Relaxed structures: I-42m Cu2CdGeSe4(001) on F-43m GaAs(100)

1 cell of Cu2CdGeSe4(001) on 2 of GaAs(100), with [100] along [001]; the film is strained by −1.8% and −1.8% in the plane and +2.6% along its normal. The learned potential PET-MAD placed the film on the substrate, for up to three pairs of terminations. DFT then relaxed up to 6 Å on each side of the interface, with the rest of the substrate held and the rest of the film rigid, and the same atoms of each slab alone.

The interface (16 As, 4 Cd, 8 Cu, 16 Ga, 4 Ge and 16 Se atoms), relaxed in r2SCAN+rVV10:
64
Lattice="3.9949 3.9949 0 -3.9949 3.9949 0 0 0 56" pbc="T T F"
Ga -3.994 3.994 6.595
As -0.006 2.286 6.69
As -0.003 5.702 6.689
Ga 1.994 1.995 8.197
Ga 1.993 5.991 8.196
As -2 3.992 9.645
As 1.999 3.991 9.643
Ga 0 0 11.052
Ga 0 3.995 11.052
As 0 1.998 12.464
As 0 5.992 12.464
Ga -1.998 1.998 13.877
Ga 1.998 1.998 13.877
As -1.998 3.995 15.289
As 1.997 3.995 15.289
Ga 0 0 16.702
Ga 0 3.995 16.702
As 0 1.998 18.114
As 0 5.992 18.114
Ga -1.998 1.998 19.527
Ga 1.998 1.998 19.527
As -1.998 3.995 20.939
As 1.997 3.995 20.939
Ga 0 0.001 22.349
Ga 0 3.996 22.351
As -0.017 1.997 23.759
As 0.013 5.995 23.76
Ga 1.995 1.999 25.137
Ga -1.999 1.999 25.208
As -2.122 4.038 26.596
As 2.116 3.954 26.597
Ga -0.003 3.996 27.663
Cu 3.992 3.995 27.978
Se -0.101 1.994 29.312
Se 0.091 5.996 29.312
Ge 1.993 5.988 30.817
Cd 1.992 1.993 30.896
Se -2.018 3.83 32.379
Se 2.005 4.151 32.379
Cu -0.007 3.991 33.659
Cu 3.988 3.988 33.686
Se 0.146 1.992 34.97
Se -0.155 5.987 34.974
Ge -2.003 5.983 36.498
Cd 1.994 5.982 36.496
Se 1.991 3.836 38.023
Se -2.007 4.134 38.022
Cu -0.008 3.988 39.327
Cu 3.987 3.99 39.329
Se -0.155 1.992 40.634
Se 0.146 5.987 40.63
Cd -2.001 5.982 42.156
Ge 1.992 5.983 42.158
Se -2.004 3.836 43.683
Se 1.988 4.134 43.682
Cu -0.008 3.99 44.989
Cu 3.987 3.988 44.987
Se 0.128 2 46.275
Se -0.141 5.979 46.279
Ge -2.005 5.984 47.788
Cd 1.993 5.984 47.875
Se 2.211 3.785 49.344
Se -2.226 4.188 49.348
Cu -0.007 3.983 49.418

The strained slab of I-42m Cu2CdGeSe4(001) alone (4 Cd, 8 Cu, 4 Ge and 16 Se atoms), relaxed in r2SCAN+rVV10:
32
Lattice="3.9949 3.9949 0 -3.9949 3.9949 0 0 0 33.6" pbc="T T F"
Cu -0.002 7.983 6.683
Se -0.203 2.213 6.77
Se 0.196 5.763 6.771
Cd -2.001 5.982 8.263
Ge 1.995 5.982 8.342
Se 2.005 4.119 9.85
Se -2.014 3.849 9.85
Cu -0.004 3.985 11.136
Cu -0.005 7.977 11.155
Se 0.145 1.986 12.443
Se -0.156 5.98 12.447
Ge -2.004 5.977 13.971
Cd 1.993 5.975 13.969
Se 1.99 3.829 15.495
Se -2.007 4.128 15.494
Cu -0.009 3.981 16.8
Cu -0.009 7.979 16.802
Se -0.156 1.985 18.107
Se 0.145 5.981 18.103
Cd -2.002 5.975 19.629
Ge 1.991 5.977 19.631
Se -2.004 3.829 21.156
Se 1.988 4.128 21.155
Cu -0.009 3.984 22.462
Cu -0.009 7.976 22.46
Se 0.127 1.994 23.748
Se -0.141 5.973 23.752
Ge -2.005 5.978 25.261
Cd 1.992 5.978 25.348
Se 2.21 3.779 26.817
Se -2.227 4.182 26.821
Cu -0.008 3.977 26.89

The interface (16 As, 4 Cd, 8 Cu, 16 Ga, 4 Ge and 16 Se atoms), relaxed in r2SCAN+rVV10:
64
Lattice="3.9949 3.9949 0 -3.9949 3.9949 0 0 0 60.48" pbc="T T F"
As 0.002 5.972 7.462
Ga -1.498 5.989 9.247
Ga 1.494 5.989 9.254
As -1.999 3.994 10.573
As 1.998 3.991 10.575
Ga 0 0.022 12.006
Ga -0.001 3.974 12.005
As 0 1.998 13.421
As 0 5.992 13.421
Ga -1.998 1.998 14.834
Ga 1.998 1.998 14.834
As -1.998 3.995 16.246
As 1.997 3.995 16.246
Ga 0 0 17.658
Ga 0 3.995 17.658
As 0 1.998 19.071
As 0 5.992 19.071
Ga -1.998 1.998 20.483
Ga 1.998 1.998 20.483
As -1.998 3.995 21.896
As 1.997 3.995 21.896
Ga 0 0 23.308
Ga 0 3.995 23.308
As -0.014 1.997 24.734
As 0.019 5.992 24.709
Ga -1.977 5.993 26.098
Ga 1.979 5.988 26.173
As -1.944 4.03 27.562
As 2.062 3.955 27.571
Ga 0.07 0.476 28.916
Ga 0.061 3.489 28.873
As -0.551 2.008 30.613
Cu 1.225 2.342 32.115
Se -2.038 4.267 32.885
Se 1.564 4.513 32.936
Cd -0.229 0.38 34.365
Ge -0.251 4.386 34.457
Se -0.238 2.514 35.968
Se -0.25 6.25 35.965
Cu -2.239 2.38 37.247
Cu 1.754 2.379 37.258
Se -2.392 4.377 38.564
Se 1.904 4.378 38.56
Ge -0.245 0.379 40.089
Cd -0.242 4.372 40.087
Se -0.245 2.226 41.613
Se -0.248 6.52 41.612
Cu -2.244 2.378 42.917
Cu 1.75 2.381 42.919
Se -2.091 4.378 44.221
Se 1.603 4.377 44.225
Cd -0.242 0.377 45.747
Ge -0.245 4.374 45.749
Se -0.248 2.525 47.273
Se -0.245 6.221 47.274
Cu -2.245 2.381 48.58
Cu 1.751 2.378 48.578
Se -2.377 4.37 49.87
Se 1.887 4.385 49.866
Ge -0.246 0.38 51.379
Cd -0.243 4.375 51.466
Se -0.025 2.176 52.935
Se -0.467 6.574 52.939
Cu -2.244 2.373 53.008
